Relaxed structures from a DFT study of S at the coincidence interface of Ir(111) with TiN(001)

They can include metastable forms and reference structures, such as a clean host or a free molecule. Learned potentials proposed many of the starting structures, and made any amorphous part.

A slab (Ir95N44STi44), relaxed in r2SCAN with the first 38 atoms held:
184
Lattice="-2.7187 9.4178 0 -10.8748 0 0 0 0 32.82" pbc="T T F"
N -5.937 3.401 12.62
N -4.242 0.839 12.66
N -7.629 5.966 12.664
N -11.836 6.86 12.755
N -9.361 8.602 12.848
N -13.565 9.404 12.761
Ti -6.284 1.342 12.916
N -8.371 1.734 12.872
Ti -3.92 2.897 12.92
Ti -7.946 3.894 12.921
N -10.057 4.355 12.94
N -3.48 5.051 12.913
Ti -5.589 5.459 12.915
N -5.197 7.61 12.901
Ti -2.211 0.412 13.002
Ti -10.405 1.964 12.961
N -1.811 2.458 12.957
Ti -12.258 4.905 12.988
Ti -9.641 6.406 12.987
Ti -3.129 7.415 12.988
Ti -7.311 8.134 12.992
Ti -11.398 8.884 12.959
Ir -7.953 2.192 15.015
Ir -2.466 2.212 15.036
Ir -3.888 4.589 14.987
Ir -5.247 6.966 15.037
Ir -9.377 4.56 15.053
Ir -9.305 9.245 15.056
Ir -5.199 2.216 15.267
Ir -6.604 4.586 15.267
Ir -10.712 6.916 15.329
Ir -7.972 6.931 15.275
Ir -6.56 9.273 15.293
Ir -3.856 9.263 15.343
Ir -10.679 2.202 15.418
Ir -12.03 4.558 15.425
Ir -2.5 6.92 15.391
Ir -12.048 9.262 15.391
N -2.086 0.416 6.53
N -6.296 1.272 6.501
N -10.502 2.133 6.549
N -3.809 2.983 6.518
N -8.034 3.841 6.512
N -5.547 5.548 6.508
N -9.761 6.404 6.523
N -3.079 7.261 6.536
N -7.28 8.119 6.506
N -11.489 8.979 6.527
Ti -5.921 3.412 6.642
N -12.223 4.691 6.552
Ti -4.181 0.848 6.651
Ti -8.406 1.704 6.686
Ti -1.713 2.559 6.711
Ti -10.136 4.265 6.707
Ti -3.438 5.116 6.698
Ti -7.662 5.972 6.65
Ti -11.858 6.832 6.688
Ti -5.175 7.683 6.683
Ti -9.387 8.551 6.672
Ti -13.587 9.409 6.689
N -4.192 0.841 8.61
Ti -6.299 1.265 8.638
N -5.922 3.411 8.592
Ti -8.029 3.843 8.649
Ti -5.544 5.556 8.646
N -7.652 5.979 8.61
N -11.856 6.836 8.649
Ti -7.28 8.118 8.639
N -9.382 8.546 8.644
Ti -2.093 0.408 8.669
N -8.4 1.699 8.658
Ti -10.502 2.129 8.705
N -1.719 2.552 8.704
Ti -3.815 2.981 8.655
N -10.13 4.269 8.693
Ti -12.226 4.692 8.708
N -3.446 5.124 8.681
Ti -9.752 6.415 8.663
Ti -3.083 7.265 8.683
N -5.181 7.693 8.663
Ti -11.484 8.976 8.674
N -13.585 9.403 8.65
Ti -4.188 0.826 10.708
Ti -8.388 1.713 10.732
Ti -5.921 3.412 10.676
Ti -7.658 5.994 10.71
Ti -11.841 6.851 10.745
Ti -9.365 8.565 10.72
Ti -2.725 9.4 10.75
N -2.099 0.401 10.814
N -6.306 1.269 10.756
N -10.5 2.135 10.847
Ti -1.73 2.545 10.84
N -3.814 2.978 10.778
N -8.036 3.839 10.771
Ti -10.124 4.279 10.81
Ti -3.449 5.107 10.776
N -5.541 5.549 10.768
N -9.745 6.418 10.8
N -3.091 7.263 10.819
Ti -5.192 7.666 10.75
N -7.28 8.117 10.782
N -11.469 8.982 10.799
N -12.221 4.69 10.858
Ir -6.645 1.392 17.385
Ir -8.014 3.751 17.397
Ir -5.252 3.78 17.437
Ir -6.611 6.121 17.448
Ir -3.895 1.444 17.457
Ir -1.193 1.411 17.537
Ir -2.561 3.761 17.49
Ir -9.367 6.107 17.485
Ir -3.921 6.129 17.476
Ir -10.704 8.485 17.533
Ir -7.993 8.467 17.468
Ir -5.26 8.493 17.495
Ir -9.335 1.424 17.552
Ir -10.689 3.769 17.573
Ir -12.055 6.109 17.595
Ir -2.539 8.459 17.584
Ir -6.625 2.981 19.648
Ir -10.699 0.633 19.723
Ir -7.969 0.639 19.712
Ir -5.268 0.636 19.655
Ir -2.562 0.633 19.707
Ir -9.323 2.985 19.742
Ir -3.921 2.986 19.69
Ir -1.193 2.981 19.714
Ir -10.679 5.333 19.747
Ir -7.975 5.33 19.661
Ir -5.279 5.33 19.685
Ir -2.558 5.329 19.728
Ir -9.331 7.692 19.701
Ir -6.627 7.696 19.672
Ir -3.927 7.685 19.712
Ir -12.048 7.7 19.754
Ir -10.697 2.207 21.942
Ir -7.976 2.201 21.94
Ir -5.273 2.202 21.921
Ir -2.548 2.2 21.921
Ir -12.064 4.557 21.937
Ir -9.334 4.555 21.947
Ir -6.614 4.553 21.919
Ir -3.908 4.551 21.924
Ir -10.699 6.908 21.948
Ir -7.986 6.899 21.929
Ir -5.272 6.914 21.911
Ir -12.059 9.268 21.938
Ir -9.338 9.257 21.919
Ir -6.634 9.266 21.919
Ir -3.905 9.262 21.924
Ir -2.548 6.905 21.952
Ir -3.918 1.414 24.121
Ir -1.166 1.428 24.141
Ir -5.287 3.769 24.146
Ir -2.553 3.768 24.121
Ir -12.062 6.116 24.135
Ir -6.634 6.11 24.13
Ir -3.928 6.111 24.127
Ir -10.701 8.48 24.134
Ir -7.986 8.471 24.124
Ir -5.274 8.479 24.118
Ir -2.548 8.484 24.115
Ir -9.34 1.45 24.187
Ir -6.647 1.43 24.151
Ir -10.672 3.747 24.184
Ir -7.994 3.756 24.152
Ir -9.333 6.08 24.166
Ir -10.729 0.592 26.278
Ir -7.969 0.569 26.287
Ir -5.263 0.616 26.305
Ir -2.543 0.615 26.3
Ir -3.895 2.969 26.307
Ir -1.237 2.986 26.278
Ir -2.549 5.329 26.299
Ir -10.762 5.371 26.284
Ir -5.23 5.371 26.289
Ir -12.07 7.697 26.297
Ir -9.352 7.697 26.31
Ir -6.621 7.687 26.298
Ir -3.911 7.715 26.295
Ir -6.575 2.926 26.376
Ir -8.002 5.399 26.38
S -7.919 3.798 27.906

A slab (Ir96N44STi44), relaxed in r2SCAN with the first 38 atoms held:
185
Lattice="-2.7187 9.4178 0 -10.8748 0 0 0 0 32.82" pbc="T T F"
N -5.937 3.401 12.62
N -4.242 0.839 12.66
N -7.629 5.966 12.664
N -11.836 6.86 12.755
N -9.361 8.602 12.848
N -13.565 9.404 12.761
Ti -6.284 1.342 12.916
N -8.371 1.734 12.872
Ti -3.92 2.897 12.92
Ti -7.946 3.894 12.921
N -10.057 4.355 12.94
N -3.48 5.051 12.913
Ti -5.589 5.459 12.915
N -5.197 7.61 12.901
Ti -2.211 0.412 13.002
Ti -10.405 1.964 12.961
N -1.811 2.458 12.957
Ti -12.258 4.905 12.988
Ti -9.641 6.406 12.987
Ti -3.129 7.415 12.988
Ti -7.311 8.134 12.992
Ti -11.398 8.884 12.959
Ir -7.953 2.192 15.015
Ir -2.466 2.212 15.036
Ir -3.888 4.589 14.987
Ir -5.247 6.966 15.037
Ir -9.377 4.56 15.053
Ir -9.305 9.245 15.056
Ir -5.199 2.216 15.267
Ir -6.604 4.586 15.267
Ir -10.712 6.916 15.329
Ir -7.972 6.931 15.275
Ir -6.56 9.273 15.293
Ir -3.856 9.263 15.343
Ir -10.679 2.202 15.418
Ir -12.03 4.558 15.425
Ir -2.5 6.92 15.391
Ir -12.048 9.262 15.391
S -3.407 5.123 3.989
Ti -3.437 5.119 6.114
N -2.086 0.416 6.537
N -6.291 1.268 6.511
N -8.029 3.842 6.52
N -9.764 6.397 6.532
N -7.281 8.112 6.513
N -11.492 8.982 6.537
N -10.5 2.137 6.556
N -3.808 2.965 6.566
Ti -5.913 3.415 6.633
N -12.215 4.686 6.6
N -5.556 5.551 6.556
Ti -7.676 5.982 6.648
N -3.079 7.274 6.578
Ti -10.872 0.011 6.686
Ti -4.175 0.819 6.65
Ti -8.406 1.702 6.685
Ti -1.726 2.581 6.703
Ti -10.12 4.254 6.703
Ti -11.867 6.817 6.674
Ti -5.161 7.661 6.674
Ti -9.39 8.557 6.669
N -4.189 0.841 8.605
Ti -6.29 1.26 8.637
Ti -3.808 3.048 8.646
N -5.918 3.409 8.588
Ti -8.016 3.848 8.648
Ti -5.479 5.536 8.636
N -7.647 5.972 8.606
N -11.859 6.836 8.642
Ti -7.284 8.097 8.636
N -9.385 8.541 8.642
N -2.713 9.4 8.645
Ti -2.094 0.406 8.664
N -8.397 1.701 8.656
Ti -10.501 2.14 8.703
N -1.722 2.555 8.696
N -10.134 4.273 8.685
Ti -1.402 4.706 8.697
N -3.445 5.12 8.712
Ti -9.768 6.411 8.661
Ti -3.086 7.205 8.668
N -5.178 7.687 8.654
Ti -11.491 8.976 8.67
Ti -4.187 0.801 10.704
Ti -8.387 1.712 10.729
Ti -5.915 3.416 10.671
Ti -7.669 6.001 10.709
Ti -11.846 6.841 10.74
Ti -5.187 7.654 10.742
Ti -9.369 8.566 10.716
Ti -2.729 9.411 10.743
N -2.1 0.398 10.812
N -6.305 1.267 10.755
N -10.502 2.133 10.845
Ti -1.737 2.553 10.829
N -3.815 2.985 10.777
N -8.037 3.839 10.771
Ti -10.119 4.27 10.806
N -5.536 5.545 10.767
N -9.746 6.416 10.799
N -3.092 7.251 10.82
N -7.281 8.115 10.781
N -11.47 8.981 10.797
N -12.228 4.692 10.857
Ti -3.444 5.12 10.853
Ir -6.646 1.391 17.388
Ir -8.015 3.748 17.401
Ir -5.255 3.78 17.439
Ir -3.898 1.443 17.46
Ir -1.196 1.411 17.539
Ir -2.564 3.76 17.491
Ir -9.368 6.104 17.483
Ir -6.615 6.12 17.452
Ir -3.927 6.13 17.463
Ir -10.706 8.485 17.534
Ir -7.994 8.465 17.47
Ir -5.261 8.494 17.497
Ir -9.339 1.422 17.556
Ir -10.692 3.766 17.576
Ir -12.056 6.107 17.589
Ir -2.542 8.459 17.58
Ir -10.702 0.629 19.729
Ir -7.971 0.632 19.715
Ir -5.27 0.632 19.658
Ir -2.564 0.631 19.71
Ir -9.327 2.984 19.738
Ir -6.626 2.979 19.653
Ir -3.923 2.985 19.694
Ir -1.2 2.98 19.718
Ir -10.688 5.336 19.75
Ir -7.979 5.331 19.666
Ir -5.276 5.333 19.681
Ir -2.57 5.332 19.716
Ir -12.053 7.689 19.743
Ir -9.335 7.691 19.702
Ir -6.629 7.693 19.676
Ir -3.928 7.685 19.716
Ir -10.706 2.204 21.941
Ir -7.978 2.2 21.934
Ir -5.273 2.201 21.923
Ir -2.555 2.198 21.926
Ir -6.625 4.548 21.927
Ir -12.068 4.555 21.943
Ir -9.337 4.553 21.941
Ir -3.917 4.552 21.927
Ir -10.699 6.908 21.948
Ir -7.984 6.9 21.932
Ir -5.276 6.905 21.921
Ir -2.549 6.903 21.937
Ir -12.062 9.266 21.941
Ir -9.338 9.26 21.927
Ir -6.633 9.263 21.922
Ir -3.91 9.258 21.931
Ir -9.345 1.413 24.144
Ir -6.626 1.409 24.14
Ir -3.916 1.41 24.134
Ir -1.196 1.412 24.134
Ir -10.706 3.767 24.144
Ir -7.984 3.765 24.147
Ir -5.272 3.763 24.143
Ir -2.557 3.766 24.14
Ir -12.068 6.122 24.147
Ir -6.629 6.116 24.136
Ir -3.916 6.12 24.139
Ir -10.702 8.477 24.145
Ir -7.988 8.473 24.137
Ir -5.276 8.473 24.134
Ir -2.553 8.476 24.136
Ir -9.343 6.119 24.15
Ir -10.711 0.627 26.308
Ir -7.988 0.626 26.316
Ir -5.271 0.62 26.313
Ir -2.554 0.626 26.306
Ir -9.349 2.981 26.316
Ir -6.63 2.976 26.318
Ir -3.915 2.977 26.311
Ir -1.196 2.98 26.309
Ir -10.71 5.335 26.313
Ir -7.988 5.333 26.318
Ir -5.272 5.33 26.311
Ir -2.554 5.337 26.311
Ir -12.071 7.69 26.31
Ir -9.346 7.69 26.317
Ir -6.631 7.683 26.31
Ir -3.915 7.692 26.306
